Relaxed surfaces of SnCa2S4 (I-4)

Miller indices refer to the conventional cell with roughly a = 5.9 Å, c = 12.3 Å. A slab's termination, or an adsorbate's site, needn't be the most stable one. Unless it was free, the lattice is the bulk crystal's, which may come from another functional.

A (112) slab (8 Ca, 16 S and 4 Sn atoms), relaxed in r2SCAN+rVV10 with the first 10 atoms held:
28
Lattice="7.4042 0 0 0 8.2912 0 0 0 28.6611" pbc="T T F"
Sn 2.762 0 11.89
Ca 6.464 2.073 11.89
Ca 2.762 4.146 11.89
S 2.949 0.132 14.281
S 6.681 6.022 14.38
S 6.534 2.269 14.598
S 2.729 4.014 14.607
Ca 0.441 0 15.325
Sn 0.441 4.146 15.325
Ca 4.143 6.218 15.325
S 6.315 5.302 7.051
S 2.559 3.895 7.924
S 3.222 7.485 8.072
Sn 4.402 5.376 8.337
Ca 0.984 6.028 8.573
Ca 3.814 1.729 9.014
S 5.091 3.995 10.476
S 1.609 1.872 10.877
S 4.986 0.041 11.029
S 1.387 6.408 11.323
S 3.644 1.733 17.62
S 0.392 4.023 17.725
S 0.064 7.807 17.871
S 4.083 6.35 18.235
Sn 5.247 0.178 18.567
Ca 5.216 3.782 18.6
Ca 1.149 1.7 18.933
S 6.047 1.678 20.321

A (110) slab (16 Ca, 32 S and 8 Sn atoms), relaxed in r2SCAN+rVV10 with the first 26 atoms held:
56
Lattice="7.4042 0 0 -1.8801 13.7395 0 0 0 31.6023" pbc="T T F"
S 3.772 2.708 11.852
S -0.87 9.578 11.852
S -0.033 2.717 13.597
S 2.729 9.586 13.597
Ca 0 0 13.728
Sn 5.083 3.435 13.728
Ca 2.762 6.87 13.728
Sn 0.441 10.305 13.728
S 5.27 5.826 13.86
S 0.628 12.696 13.86
S 3.919 2.489 15.605
S -0.723 9.359 15.605
Ca 1.381 3.435 15.801
Ca 4.143 10.305 15.801
S 1.451 6.143 15.998
S 4.213 13.012 15.998
S 5.05 6.152 17.742
S 0.408 13.021 17.742
Sn 0 0 17.874
Ca 5.083 3.435 17.874
Sn 2.762 6.87 17.874
Ca 0.441 10.305 17.874
S 0.187 2.391 18.006
S 2.949 9.261 18.006
S 1.598 5.924 19.75
S 4.36 12.794 19.75
S 1.643 7.696 8.284
Ca 4.358 8.297 8.415
S 3.926 10.879 8.632
S 4.815 5.46 9.186
S 6.007 0.807 9.413
S 0.179 12.403 9.676
Sn 2.561 6.181 9.918
Sn 5.192 12.452 9.971
Ca 1.703 10.023 10.308
Ca 6.164 3.22 10.453
S 3.595 7.985 11.142
Ca 3.832 0.007 11.367
S 0.976 5.172 11.377
Ca 6.118 6.907 11.517
S 4.076 12.171 12.099
S 3.513 2.768 19.814
Ca -0.837 6.967 19.833
Ca 3.654 0.006 19.982
S -1.049 9.695 20.004
Ca 1.019 3.088 20.901
Ca 3.949 9.195 21.363
S 2.069 11.259 21.64
Sn -0.319 11.384 21.714
S 1.583 0.097 21.758
S 4.895 6.367 21.774
Sn 4.224 4.013 21.92
S 6.106 2.548 22.318
Ca 4.509 13.514 22.435
S 2.289 3.785 23.166
S 5.308 10.895 23.202

A (121) slab (10 Ca, 20 S and 5 Sn atoms), relaxed in r2SCAN+rVV10 with the first 15 atoms held:
35
Lattice="7.4042 0 0 -0.441 11.1073 0 0 0 28.6758" pbc="T T F"
S 2.288 3.712 11.696
Sn 0 3.095 12.086
S 1.01 7.803 12.638
S 0.187 0.926 13.101
Ca 4.642 11.015 13.368
S 6.24 4.672 13.474
Ca 3.702 3.868 14.009
S 4.609 8.446 14.26
Sn 2.321 7.828 14.65
S 3.772 1.429 15.202
S 2.508 5.66 15.665
Ca 0 4.642 15.932
S 1.157 9.406 16.038
Ca 6.023 8.602 16.573
S -0.033 2.072 16.824
S 2.959 7.393 8.554
Ca 5.093 5.67 9.333
S 6.548 8.229 9.698
S 6.787 3.676 9.838
Sn 4.192 8.396 10.38
Ca 1.44 6.067 10.555
S 3.428 10.586 10.966
Ca 0.694 10.065 11.21
S 4.019 6.392 11.688
Sn 5.032 1.425 17.216
S 5.956 6.13 17.665
Ca 2.803 8.52 18.028
S 4.82 10.365 18.278
S 3.616 2.634 18.796
Ca 1.002 2.171 19.242
Ca 4.321 5.083 19.815
Sn -0.19 6.239 19.881
S 2.1 6.837 19.96
S 6.906 3.943 20.539
S 5.473 7.399 20.906
